Relaxed crystal structures

BiCu3O4 (I4/mmm), relaxed in r2SCAN+rVV10:
{"group": "I4/mmm", "cell": {"a": 5.713, "c": 12.704}, "sites": [["Bi", "4d", 0, 0.5, 0.25], ["Cu", "4e", 0, 0, 0.1367], ["Cu", "8h", 0.269, 0.269, 0], ["O", "16m", 0.2324, 0.2324, 0.1411]]}

BiCu3O4 (Ibam), relaxed in r2SCAN+rVV10:
{"group": "Ibam", "cell": {"a": 7.02, "b": 8.614, "c": 7.106}, "sites": [["Bi", "4c", 0, 0, 0], ["Cu", "4d", 0.5, 0, 0], ["Cu", "8e", 0.25, 0.25, 0.25], ["O", "8g", 0, 0.1762, 0.25], ["O", "8j", 0.2986, 0.1352, 0]]}

BiCu3O4 (Pmmn), relaxed in r2SCAN+rVV10:
{"group": "Pmmn", "origin": 2, "cell": {"a": 6.369, "b": 7.11, "c": 4.498}, "sites": [["Bi", "2a", 0.25, 0.25, 0.4698], ["Cu", "2b", 0.25, 0.75, 0.5215], ["Cu", "4c", 0, 0, 0], ["O", "4e", 0.25, 0.5297, 0.2462], ["O", "4f", 0.5139, 0.25, 0.1704]]}

BiCu3O4 (P-1), relaxed in r2SCAN+rVV10:
{"group": "P-1", "cell": {"a": 5.769, "b": 5.577, "c": 13.086, "alpha": 93.09, "beta": 91.66, "gamma": 88}, "sites": [["Cu", "1a", 0, 0, 0], ["Cu", "1d", 0.5, 0, 0], ["Cu", "1c", 0, 0.5, 0], ["Cu", "1e", 0.5, 0.5, 0], ["O", "2i", 0.2584, 0, 0.0945], ["O", "2i", 0.7553, 0.0759, 0.0986], ["O", "2i", 0.2547, 0.4873, 0.0874], ["Cu", "2i", 0.2738, 0.2541, 0.1903], ["Cu", "2i", 0.2456, 0.7541, 0.1922], ["Cu", "2i", 0.7524, 0.3505, 0.1833], ["Cu", "2i", 0.765, 0.8316, 0.1855], ["O", "2i", 0.2914, 0.0249, 0.2872], ["O", "2i", 0.2677, 0.5024, 0.2845], ["O", "2i", 0.763, 0.6039, 0.2773], ["Bi", "2i", 0.0234, 0.2377, 0.4102], ["Bi", "2i", 0.5057, 0.7258, 0.4016], ["O", "2i", 0.2313, 0.0171, 0.516], ["O", "2i", 0.2516, 0.5002, 0.5018]]}

BiCu3O4 (Pbcm), relaxed in r2SCAN+rVV10:
{"group": "Pbcm", "cell": {"a": 6.701, "b": 8.808, "c": 7.109}, "sites": [["Bi", "4d", 0.2045, 0.2261, 0.25], ["Cu", "4a", 0, 0, 0], ["Cu", "4b", 0.5, 0, 0], ["Cu", "4d", 0.2921, 0.7797, 0.25], ["O", "4d", 0.0932, 0.9205, 0.25], ["O", "4d", 0.4856, 0.6332, 0.25], ["O", "8e", 0.2542, 0.0892, 0.5437]]}

BiCu3O4 (P2/m), relaxed in r2SCAN+rVV10:
{"group": "P2/m", "cell": {"a": 3.774, "b": 5.514, "c": 10.372, "beta": 83.68}, "sites": [["Cu", "1a", 0, 0, 0], ["Cu", "1e", 0.5, 0.5, 0], ["Cu", "2m", 0.4131, 0, 0.21], ["Bi", "2n", 0.052, 0.5, 0.2733], ["Cu", "2l", 0.5, 0.2276, 0.5], ["O", "4o", 0.2252, 0.2478, 0.1006], ["O", "4o", 0.5123, 0.2482, 0.3254]]}

BiCu3O4 (P1), relaxed in r2SCAN+rVV10:
{"group": "P1", "cell": {"a": 5.679, "b": 5.725, "c": 26.359, "alpha": 90.43, "beta": 93.85, "gamma": 91.49}, "sites": [["O", "1a", 0, 0.02, 0], ["O", "1a", 0.5002, 0.981, 0.0012], ["O", "1a", -0.1002, 0.5186, 0.0023], ["O", "1a", 0.3942, 0.4816, 0.0045], ["Cu", "1a", 0.2642, 0.0256, 0.0523], ["Cu", "1a", 0.7567, -0.0211, 0.0524], ["Cu", "1a", 0.1655, 0.4861, 0.0546], ["Cu", "1a", 0.6678, 0.5137, 0.0539], ["O", "1a", 0.0213, 0.0058, 0.0996], ["O", "1a", 0.5213, 0.0025, 0.1033], ["O", "1a", -0.0649, 0.5016, 0.1026], ["O", "1a", 0.4359, 0.4966, 0.1037], ["Cu", "1a", 0.0042, 0.2522, 0.1503], ["Cu", "1a", 0.0072, 0.7595, 0.1495], ["Cu", "1a", 0.5109, 0.252, 0.1529], ["Cu", "1a", 0.5061, 0.7512, 0.1524], ["O", "1a", 0.0517, 0.0075, 0.1968], ["O", "1a", 0.5477, 0.0037, 0.2037], ["O", "1a", 0.0288, 0.5097, 0.1986], ["O", "1a", 0.5325, 0.5041, 0.2008], ["Cu", "1a", 0.3185, 0.0015, 0.2507], ["Cu", "1a", 0.8077, 0.0008, 0.2498], ["Cu", "1a", 0.2923, 0.4995, 0.2483], ["Cu", "1a", 0.7996, 0.501, 0.2489], ["O", "1a", 0.0754, -0.0008, 0.2965], ["O", "1a", 0.0628, 0.4983, 0.2979], ["O", "1a", 0.5626, 0.4961, 0.2987], ["Cu", "1a", 0.0799, 0.2542, 0.346], ["Cu", "1a", 0.0838, 0.7476, 0.3459], ["Cu", "1a", 0.5792, 0.2424, 0.3404], ["Cu", "1a", 0.5791, 0.7513, 0.341], ["O", "1a", 0.0973, 0.0026, 0.3918], ["O", "1a", 0.5954, -0.0006, 0.3854], ["O", "1a", 0.0927, 0.5041, 0.3987], ["Cu", "1a", 0.3671, 0.007, 0.4375], ["Cu", "1a", 0.8563, 0.0057, 0.4374], ["Cu", "1a", 0.3538, 0.5012, 0.4443], ["Cu", "1a", 0.8582, 0.5049, 0.444], ["O", "1a", 0.127, 0.0202, 0.4871], ["O", "1a", 0.6273, 0.0027, 0.4857], ["O", "1a", 0.6201, 0.497, 0.4888], ["Cu", "1a", 0.1165, 0.2853, 0.525], ["Cu", "1a", 0.1306, 0.759, 0.5255], ["Cu", "1a", 0.6552, 0.2406, 0.5371], ["Cu", "1a", 0.5978, 0.7499, 0.5363], ["O", "1a", 0.6305, -0.0096, 0.5865], ["O", "1a", 0.1235, 0.5239, 0.5714], ["O", "1a", 0.6302, 0.4698, 0.5967], ["Bi", "1a", 0.3791, 0.2143, 0.6273], ["Bi", "1a", 0.9182, 0.6784, 0.6325], ["O", "1a", 0.5685, 0.1324, 0.6996], ["O", "1a", 0.0926, 0.4093, 0.677], ["O", "1a", 0.7152, 0.6309, 0.7055], ["Bi", "1a", 0.4537, 0.806, 0.7435], ["Bi", "1a", 0.8607, 0.3247, 0.7409], ["O", "1a", 0.6724, 0.9832, 0.7989], ["O", "1a", 0.1223, 0.604, 0.8053], ["O", "1a", 0.6178, 0.5125, 0.7992], ["Bi", "1a", 0.3201, 0.3537, 0.8469], ["Bi", "1a", 0.8307, 0.7332, 0.8517], ["O", "1a", 0.0324, 0.3912, 0.8984], ["O", "1a", 0.515, 0.5943, 0.8962], ["Bi", "1a", 0.2694, 0.741, 0.9561], ["Bi", "1a", 0.7889, 0.2478, 0.9524]]}

BiCu3O4 (P21/c), relaxed in r2SCAN+rVV10:
{"group": "P2_1/n", "cell": {"a": 7.036, "b": 9.03, "c": 6.363, "beta": 90.5}, "sites": [["Bi", "4e", 0.2309, 0.0137, 0.2805], ["Cu", "4e", 0.7891, 0.49, 0.2942], ["Cu", "4e", 0.4826, 0.2527, 0.5245], ["Cu", "4e", 0.4859, 0.2444, 1.0185], ["O", "4e", 0.9504, 0.126, 0.2741], ["O", "4e", 0.5144, 0.1283, 0.2774], ["O", "4e", 0.2338, 0.1655, 0.538], ["O", "4e", 0.2314, 0.1574, 1.0069]]}

BiCu3O4 (P21/m), relaxed in r2SCAN+rVV10:
{"group": "P2_1/m", "cell": {"a": 6.932, "b": 3.856, "c": 8.006, "beta": 113.54}, "sites": [["Bi", "2e", 0.2392, 0.25, 0.0505], ["Cu", "2e", -0.0042, 0.25, 0.3648], ["Cu", "2e", 0.3594, 0.25, 0.6962], ["Cu", "2e", 0.6451, 0.25, 0.538], ["O", "2e", 0.0565, 0.25, 0.625], ["O", "2e", 0.6251, 0.25, 0.2989], ["O", "2e", 0.6637, 0.25, 0.7749], ["O", "2e", 0.9753, 0.25, 0.1207]]}

BiCuNi2O4 (P21/m), no spin, relaxed in r2SCAN+rVV10:
{"group": "P2_1/m", "cell": {"a": 6.823, "b": 3.74, "c": 7.886, "beta": 112.48}, "sites": [["Bi", "2e", 0.247, 0.25, 0.0451], ["Ni", "2e", 0.0176, 0.25, 0.3732], ["Ni", "2e", 0.3545, 0.25, 0.7015], ["Cu", "2e", 0.6432, 0.25, 0.5358], ["O", "2e", 0.0564, 0.25, 0.6206], ["O", "2e", 0.6211, 0.25, 0.2915], ["O", "2e", 0.6522, 0.25, 0.7737], ["O", "2e", 0.9799, 0.25, 0.129]]}

BiCuNi2O4 (Cmce), no spin, relaxed in r2SCAN+rVV10:
{"group": "Cmce", "cell": {"a": 9.272, "b": 9.329, "c": 8.741}, "sites": [["Bi", "8f", 0, 0.2339, 0.0002], ["Cu", "8d", 0.2951, 0, 0], ["Ni", "8e", 0.25, 0.267, 0.25], ["Ni", "8f", 0, 0.0134, 0.2469], ["O", "16g", 0.1371, 0.1295, 0.3458], ["O", "16g", 0.1393, 0.0965, 0.8541]]}
